Relaxed surfaces of Ba3BiBO3 (P63/mmc)

Miller indices refer to the conventional cell with roughly a = 5.6 Å, c = 14.7 Å. A slab's termination, or an adsorbate's site, needn't be the most stable one. Unless it was free, the lattice is the bulk crystal's, which may come from another functional.

A (11-28) slab (14 B, 42 Ba, 14 Bi and 42 O atoms), relaxed in r2SCAN+rVV10:
112
Lattice="9.6733 0 0 0 26.7586 0 0 0 26.3493" pbc="T T F"
O 2.165 3.018 8.172
O 7.508 16.397 8.172
Ba 8.292 11.733 8.587
Ba 1.382 25.112 8.587
Ba 9.586 1.915 8.685
B 2.931 2.031 8.747
Ba 2.004 5.484 8.725
Bi 0.22 8.746 8.658
Ba 0.088 15.294 8.685
B 6.742 15.41 8.747
Ba 7.669 18.864 8.725
Bi 9.454 22.125 8.658
O 4.266 2.124 9.023
O 5.407 15.503 9.023
O 2.266 0.826 9.124
O 7.408 14.205 9.124
O 7.288 0.812 9.611
O 2.385 14.191 9.611
Ba 3.267 9.571 10.009
Ba 6.407 22.95 10.009
O 0.32 13.047 10.083
Ba 4.863 13.196 10.099
O 9.353 26.426 10.083
Ba 4.81 26.576 10.099
Ba 6.153 3.262 10.185
Bi 4.905 6.494 10.183
B 1.722 13.113 10.166
Ba 3.52 16.641 10.185
Bi 4.768 19.873 10.183
B 7.951 26.493 10.166
O 2.421 12.091 10.787
O 7.252 25.47 10.787
O 7.218 11.724 10.902
O 2.456 25.104 10.902
Ba 8.118 7.327 11.307
Ba 1.555 20.706 11.307
Bi 0.002 4.014 11.493
Bi 9.671 17.393 11.493
B 6.523 10.741 11.622
O 5.137 10.781 11.616
B 3.151 24.12 11.622
O 4.536 24.16 11.616
Ba 0.094 10.702 11.776
Ba 9.579 24.081 11.776
Ba 1.591 0.753 11.884
Ba 8.083 14.132 11.884
O 7.227 9.765 12.3
O 2.447 23.144 12.3
O 2.399 9.425 12.522
O 7.274 22.804 12.522
Ba 3.295 4.993 12.983
Ba 6.379 18.373 12.983
Bi 4.837 1.723 13.175
O 0.314 8.413 13.175
B 1.702 8.413 13.175
Ba 4.982 8.413 13.175
Bi 4.837 15.102 13.175
Ba 4.691 21.792 13.175
B 7.972 21.792 13.175
O 9.36 21.792 13.175
Ba 3.295 11.832 13.367
Ba 6.379 25.211 13.367
O 2.399 7.4 13.827
O 7.274 20.779 13.827
O 7.227 7.061 14.049
O 2.447 20.44 14.049
Ba 8.083 2.693 14.466
Ba 1.591 16.072 14.466
Ba 0.094 6.123 14.573
Ba 9.579 19.503 14.573
O 5.137 6.044 14.734
B 6.523 6.084 14.727
O 4.536 19.423 14.734
B 3.151 19.464 14.727
Bi 0.002 12.811 14.856
Bi 9.671 26.19 14.856
Ba 8.118 9.498 15.042
Ba 1.555 22.877 15.042
O 7.218 5.101 15.447
O 2.456 18.48 15.447
O 2.421 4.734 15.563
O 7.252 18.114 15.563
Ba 3.52 0.184 16.164
B 1.722 3.712 16.183
Bi 4.905 10.331 16.166
Ba 6.153 13.564 16.164
B 7.951 17.091 16.183
Bi 4.768 23.711 16.166
Ba 4.863 3.629 16.25
O 0.32 3.778 16.266
Ba 3.267 7.254 16.34
Ba 4.81 17.008 16.25
O 9.353 17.158 16.266
Ba 6.407 20.634 16.34
O 2.385 2.634 16.739
O 7.288 16.013 16.739
O 7.408 2.62 17.225
O 2.266 16 17.225
O 5.407 1.322 17.326
O 4.266 14.701 17.326
B 6.742 1.415 17.602
Ba 2.004 11.341 17.625
B 2.931 14.795 17.602
Ba 7.669 24.72 17.625
Ba 0.088 1.531 17.664
Bi 0.22 8.079 17.691
Ba 9.586 14.911 17.664
Bi 9.454 21.459 17.691
Ba 8.292 5.092 17.762
Ba 1.382 18.472 17.762
O 7.508 0.428 18.177
O 2.165 13.807 18.177

A (0001) slab (2 B, 6 Ba, 2 Bi and 6 O atoms), relaxed in r2SCAN+rVV10 with the first 7 atoms held:
16
Lattice="5.5849 0 0 -2.7924 4.8366 0 0 0 28.4889" pbc="T T F"
Bi 0 0 11.582
Ba 2.792 1.612 13.224
Ba 0 0 15.265
O -1.205 2.529 15.265
O 1.205 2.529 15.265
B 0 3.224 15.265
O 0 4.615 15.265
Ba 0 0 7.6
O 2.792 0.231 7.982
B 2.792 1.612 7.994
O 1.596 2.303 7.982
O 3.989 2.303 7.982
Ba 0 3.224 9.704
Ba 2.792 1.612 17.209
Bi 0 0 19.104
Ba 0 3.224 20.48

A (10-12) slab (6 B, 18 Ba, 6 Bi and 18 O atoms), relaxed in r2SCAN+rVV10:
48
Lattice="5.5849 0 0 0 17.6222 0 0 0 27.9284" pbc="T T F"
O 2.792 2.769 7.93
Ba 0 3.27 8.075
Ba 0 9.169 8.448
B 2.792 2.157 9.138
Ba 0 17.18 9.539
O 1.574 1.829 9.787
O 4.011 1.829 9.787
Bi 0 6.194 9.928
Bi 2.792 14.974 9.914
O 1.568 10.333 9.983
O 4.016 10.333 9.983
Ba 0 12.677 10.347
B 2.792 10.024 10.577
Ba 0 3.019 11.74
O 2.792 9.356 11.8
Ba 2.792 0.456 11.919
O 0 0.305 12.073
Ba 2.792 6.626 12.104
Ba 0 9.222 12.086
B 0 17.179 13.25
Ba 2.792 14.592 13.454
O 1.205 16.809 13.833
O 4.38 16.809 13.833
Bi 2.792 3.501 13.964
Bi 0 12.312 13.964
O 1.205 7.815 14.096
O 4.38 7.815 14.096
Ba 2.792 10.032 14.475
B 0 7.446 14.678
Ba 2.792 0.377 15.824
Ba 0 15.403 15.842
O 0 6.697 15.856
Ba 2.792 6.547 16.009
O 2.792 15.269 16.128
Ba 0 3.984 16.188
B 2.792 14.601 17.351
Ba 0 11.948 17.581
O 1.568 14.292 17.946
O 4.016 14.292 17.946
Bi 0 0.808 18
Bi 2.792 9.651 18.015
O 1.574 5.173 18.142
O 4.011 5.173 18.142
Ba 0 7.445 18.389
B 2.792 4.845 18.79
Ba 0 15.456 19.48
Ba 0 3.733 19.853
O 2.792 4.234 19.999

A (11-24) slab (10 B, 30 Ba, 10 Bi and 30 O atoms), relaxed in r2SCAN+rVV10:
80
Lattice="9.6733 0 0 0 18.486 0 0 0 26.6838" pbc="T T F"
O 7.684 9.223 7.957
O 1.989 18.466 7.957
Ba 2.585 2.356 8.079
Ba 7.088 11.599 8.079
Bi 5.103 4.347 8.925
Bi 4.57 13.59 8.925
Ba 0.222 8.649 9.05
B 6.896 8.829 9.021
Ba 9.451 17.892 9.05
B 2.777 18.072 9.021
O 3.985 0.191 9.273
O 5.689 9.434 9.273
O 7.436 7.908 9.923
O 2.237 17.151 9.923
Ba 8.124 5.382 10.003
Ba 1.549 14.625 10.003
Ba 6.136 1.24 10.144
Ba 3.538 10.483 10.144
O 2.431 8.077 10.384
O 7.242 17.32 10.384
Bi 0.15 2.419 10.906
Ba 4.9 7.156 10.911
Bi 9.523 11.662 10.906
Ba 4.773 16.399 10.911
O 0.363 7.14 11.175
B 1.76 7.214 11.231
O 9.31 16.383 11.175
B 7.914 16.457 11.231
Ba 3.409 3.847 12.112
O 2.445 6.405 12.12
Ba 6.264 13.09 12.112
O 7.228 15.648 12.12
O 7.282 6.142 12.382
O 2.391 15.385 12.382
Ba 8.05 8.713 12.45
Ba 1.623 17.956 12.45
Bi 4.837 0.807 13.342
Ba 0.168 5.428 13.342
O 5.188 5.428 13.342
B 6.566 5.428 13.342
Bi 4.837 10.05 13.342
B 3.107 14.671 13.342
O 4.485 14.671 13.342
Ba 9.505 14.671 13.342
Ba 8.05 2.143 14.233
Ba 1.623 11.386 14.233
O 7.282 4.715 14.302
O 2.391 13.958 14.302
O 2.445 4.452 14.563
Ba 3.409 7.01 14.571
O 7.228 13.695 14.563
Ba 6.264 16.253 14.571
B 1.76 3.642 15.453
O 0.363 3.717 15.509
B 7.914 12.885 15.453
O 9.31 12.96 15.509
Ba 4.9 3.7 15.773
Bi 0.15 8.437 15.778
Ba 4.773 12.943 15.773
Bi 9.523 17.68 15.778
O 2.431 2.78 16.3
O 7.242 12.023 16.3
Ba 3.538 0.373 16.54
Ba 6.136 9.616 16.54
Ba 8.124 5.474 16.68
Ba 1.549 14.717 16.68
O 7.436 2.949 16.761
O 2.237 12.192 16.761
O 5.689 1.422 17.411
O 3.985 10.665 17.411
Ba 0.222 2.207 17.634
Ba 9.451 11.45 17.634
B 6.896 2.027 17.663
B 2.777 11.27 17.663
Bi 5.103 6.51 17.759
Bi 4.57 15.753 17.759
Ba 2.585 8.501 18.605
Ba 7.088 17.744 18.605
O 7.684 1.634 18.726
O 1.989 10.877 18.726

A (10-13) slab (6 B, 18 Ba, 6 Bi and 18 O atoms), relaxed in r2SCAN+rVV10 with the first 21 atoms held:
48
Lattice="5.5849 0 0 2.7924 20.6763 0 0 0 26.4208" pbc="T T F"
Ba 5.585 19.906 11.346
O 1.588 9.49 11.424
O 3.997 9.49 11.424
O 2.792 19.75 11.503
Ba 5.585 1.815 11.629
B 2.792 9.002 11.92
Ba 5.585 11.587 12.204
Bi 2.792 13.888 12.207
Ba 5.585 16.189 12.21
B 2.792 18.774 12.494
Ba 2.792 5.285 12.785
O 2.792 8.025 12.911
O 3.997 18.286 12.99
O 7.173 18.286 12.99
Ba 5.585 7.87 13.068
Bi 2.792 1.853 13.93
Ba 2.792 16.511 14.791
O 1.205 6.096 14.87
O 4.38 6.096 14.87
O 5.585 16.356 14.949
Ba 5.585 19.097 15.075
O 2.792 2.392 7.945
Ba 5.585 2.85 8.142
O 4.372 13.055 8.415
O 6.798 13.055 8.415
Ba 2.792 15.051 8.474
B 5.585 12.503 8.69
Bi 5.585 17.476 8.833
Ba 2.792 19.579 8.829
B 2.792 1.571 9.022
O 5.585 11.22 9.365
Ba 5.585 8.699 9.543
O 1.575 1.134 9.603
O 4.01 1.134 9.603
Ba 2.792 11.478 9.591
Bi 5.585 5.338 10.573
B 5.585 5.542 15.313
Ba 2.792 8.446 15.512
Bi 5.585 10.515 15.654
Ba 2.792 12.918 15.714
Ba 5.585 1.687 16.035
B 5.585 15.497 16.048
O 5.585 4.461 16.189
Ba 2.792 4.58 16.305
O 4.363 15.086 16.588
O 6.807 15.086 16.588
Bi 2.792 19.189 17.292
Ba 2.792 16.04 18.318
